Relaxed structures: P4/nmm CaHI(001) on Fm-3m PbSe(100)

5 cells of CaHI(001) on 4 of PbSe(100), with [2-10] along [011]; the film is strained by −3.1% and −3.1% in the plane and +5.9% along its normal. The learned potential PET-MAD placed the film on the substrate, for up to three pairs of terminations. DFT then relaxed up to 6 Å on each side of the interface, with the rest of the substrate held and the rest of the film rigid, and the same atoms of each slab alone.

The interface (30 Ca, 30 H, 30 I, 32 Pb and 32 Se atoms), relaxed in r2SCAN+rVV10:
154
Lattice="8.6904 0 0 0 8.6904 0 0 0 64" pbc="T T F"
Se 4.343 4.338 7.33
Se 8.688 4.338 7.33
Se 4.343 8.683 7.33
Se 8.688 8.683 7.33
Pb 2.167 2.171 7.35
Pb 6.513 2.171 7.35
Pb 2.167 6.516 7.35
Pb 6.513 6.516 7.35
Pb 4.342 0 10.227
Pb 8.687 0 10.227
Se 2.168 2.169 10.235
Se 6.513 2.169 10.235
Pb 4.342 4.345 10.227
Pb 8.687 4.345 10.227
Se 2.168 6.514 10.235
Se 6.513 6.514 10.235
Se 0 0 13.436
Se 4.345 0 13.436
Pb 2.173 2.173 13.436
Pb 6.518 2.173 13.436
Se 0 4.345 13.436
Se 4.345 4.345 13.436
Pb 2.173 6.518 13.436
Pb 6.518 6.518 13.436
Pb 0 0 16.509
Pb 4.345 0 16.509
Se 2.173 2.173 16.509
Se 6.518 2.173 16.509
Pb 0 4.345 16.509
Pb 4.345 4.345 16.509
Se 2.173 6.518 16.509
Se 6.518 6.518 16.509
Se 0 0 19.581
Se 4.345 0 19.581
Pb 2.173 2.173 19.581
Pb 6.518 2.173 19.581
Se 0 4.345 19.581
Se 4.345 4.345 19.581
Pb 2.173 6.518 19.581
Pb 6.518 6.518 19.581
Pb 0 0 22.654
Pb 4.345 0 22.654
Se 2.173 2.173 22.654
Se 6.518 2.173 22.654
Pb 0 4.345 22.654
Pb 4.345 4.345 22.654
Se 2.173 6.518 22.654
Se 6.518 6.518 22.654
Se 4.343 0.003 25.791
Pb 2.167 2.172 25.837
Pb 6.516 2.175 25.837
Pb 2.17 6.514 25.837
Pb 6.519 6.516 25.837
Se 8.688 0.003 25.856
Se 4.343 4.348 25.856
Se 8.687 4.348 25.888
Se 2.165 2.163 28.745
Se 6.5 2.18 28.745
Pb 4.341 4.332 28.734
Se 2.186 6.517 28.743
Se 6.519 6.539 28.744
Pb 4.346 8.677 28.674
Pb 8.688 8.677 28.734
Pb 0.001 4.328 28.757
I 4.377 0.007 32.353
I 7.872 1.745 32.376
I 2.64 3.503 32.378
I 6.113 5.203 32.378
I 0.881 6.962 32.38
Ca 1.768 0.879 34.001
Ca 5.248 2.617 34.001
Ca 0.031 4.353 34.011
Ca 3.506 6.09 34.002
Ca 6.986 7.827 34.002
H 0.031 0.008 35.263
H 6.111 0.874 35.254
H 3.51 1.743 35.254
H 0.904 2.615 35.262
H 6.985 3.479 35.263
H 4.377 4.353 35.263
H 1.769 5.226 35.263
H 7.849 6.09 35.263
H 5.243 6.963 35.254
H 2.642 7.832 35.254
Ca 4.377 0.008 36.511
Ca 7.854 1.745 36.507
Ca 2.64 3.485 36.506
Ca 6.113 5.221 36.506
Ca 0.9 6.962 36.506
I 1.77 0.877 38.138
I 5.246 2.615 38.138
I 0.032 4.353 38.138
I 3.508 6.091 38.138
I 6.984 7.829 38.138
I 4.377 0.009 41.587
I 7.853 1.748 41.587
I 2.639 3.486 41.587
I 6.115 5.224 41.587
I 0.901 6.962 41.587
Ca 1.77 0.877 43.24
Ca 5.247 2.615 43.24
Ca 0.032 4.354 43.24
Ca 3.509 6.092 43.24
Ca 6.985 7.83 43.24
H 0.032 0.007 44.5
H 6.116 0.876 44.501
H 3.508 1.746 44.5
H 0.902 2.614 44.501
H 6.984 3.484 44.5
H 4.378 4.352 44.501
H 1.77 5.222 44.5
H 7.854 6.09 44.501
H 5.246 6.96 44.5
H 2.64 7.828 44.501
Ca 4.378 0.009 45.76
Ca 7.854 1.747 45.76
Ca 2.64 3.485 45.76
Ca 6.116 5.223 45.76
Ca 0.902 6.962 45.76
I 1.77 0.877 47.41
I 5.246 2.615 47.41
I 0.032 4.353 47.41
I 3.508 6.091 47.41
I 6.984 7.829 47.41
I 4.377 0.009 50.859
I 7.853 1.748 50.859
I 2.639 3.486 50.859
I 6.115 5.224 50.859
I 0.901 6.962 50.859
Ca 1.77 0.877 52.512
Ca 5.247 2.615 52.512
Ca 0.032 4.354 52.512
Ca 3.509 6.092 52.512
Ca 6.985 7.83 52.512
H 0.033 0.008 53.763
H 6.116 0.877 53.764
H 3.509 1.746 53.763
H 0.902 2.615 53.764
H 6.985 3.484 53.763
H 4.378 4.353 53.764
H 1.771 5.222 53.763
H 7.854 6.091 53.764
H 5.247 6.96 53.763
H 2.64 7.829 53.764
Ca 4.38 0.01 55.017
Ca 7.856 1.748 55.017
Ca 2.642 3.486 55.017
Ca 6.118 5.224 55.017
Ca 0.904 6.963 55.017
I 1.773 0.878 56.661
I 5.25 2.616 56.661
I 0.035 4.354 56.661
I 3.511 6.093 56.661
I 6.988 7.831 56.661

The strained slab of P4/nmm CaHI(001) alone (30 Ca, 30 H and 30 I atoms), relaxed in r2SCAN+rVV10:
90
Lattice="8.6904 0 0 0 8.6904 0 0 0 38.4" pbc="T T F"
I 4.379 0.007 7.048
I 7.855 1.745 7.048
I 2.639 3.484 7.047
I 6.116 5.222 7.047
I 0.901 6.96 7.047
Ca 1.77 0.878 8.692
Ca 5.246 2.617 8.691
Ca 0.031 4.355 8.693
Ca 3.509 6.093 8.692
Ca 6.985 7.83 8.693
H 0.032 0.007 9.945
H 6.115 0.876 9.944
H 3.507 1.746 9.943
H 0.901 2.615 9.945
H 6.984 3.484 9.944
H 4.376 4.353 9.944
H 1.768 5.221 9.946
H 7.851 6.094 9.944
H 5.247 6.96 9.943
H 2.639 7.829 9.945
Ca 4.377 0.008 11.197
Ca 7.853 1.746 11.198
Ca 2.639 3.483 11.197
Ca 6.114 5.222 11.199
Ca 0.901 6.961 11.198
I 1.772 0.876 12.83
I 5.248 2.614 12.83
I 0.034 4.353 12.83
I 3.51 6.091 12.83
I 6.986 7.829 12.83
I 4.379 0.009 16.279
I 7.855 1.747 16.279
I 2.641 3.485 16.279
I 6.117 5.223 16.279
I 0.903 6.961 16.279
Ca 1.773 0.877 17.932
Ca 5.249 2.615 17.932
Ca 0.035 4.353 17.932
Ca 3.511 6.091 17.932
Ca 6.987 7.829 17.932
H 0.034 0.007 19.192
H 6.119 0.875 19.194
H 3.51 1.745 19.192
H 0.904 2.613 19.194
H 6.986 3.483 19.192
H 4.381 4.351 19.194
H 1.772 5.221 19.192
H 7.857 6.09 19.194
H 5.248 6.959 19.192
H 2.643 7.828 19.194
Ca 4.38 0.009 20.452
Ca 7.856 1.747 20.452
Ca 2.642 3.485 20.452
Ca 6.118 5.223 20.452
Ca 0.904 6.961 20.452
I 1.772 0.876 22.103
I 5.248 2.614 22.103
I 0.034 4.353 22.103
I 3.51 6.091 22.103
I 6.986 7.829 22.103
I 4.379 0.009 25.552
I 7.855 1.747 25.552
I 2.641 3.485 25.552
I 6.117 5.223 25.552
I 0.903 6.961 25.552
Ca 1.773 0.877 27.204
Ca 5.249 2.615 27.204
Ca 0.035 4.353 27.204
Ca 3.511 6.091 27.204
Ca 6.987 7.829 27.204
H 0.035 0.007 28.455
H 6.118 0.876 28.456
H 3.511 1.746 28.455
H 0.904 2.614 28.456
H 6.988 3.484 28.455
H 4.38 4.353 28.456
H 1.773 5.222 28.455
H 7.856 6.091 28.456
H 5.25 6.96 28.455
H 2.642 7.829 28.456
Ca 4.383 0.01 29.709
Ca 7.859 1.748 29.709
Ca 2.644 3.486 29.709
Ca 6.121 5.224 29.709
Ca 0.906 6.962 29.709
I 1.776 0.878 31.353
I 5.252 2.616 31.353
I 0.037 4.354 31.353
I 3.514 6.092 31.353
I 6.99 7.83 31.353
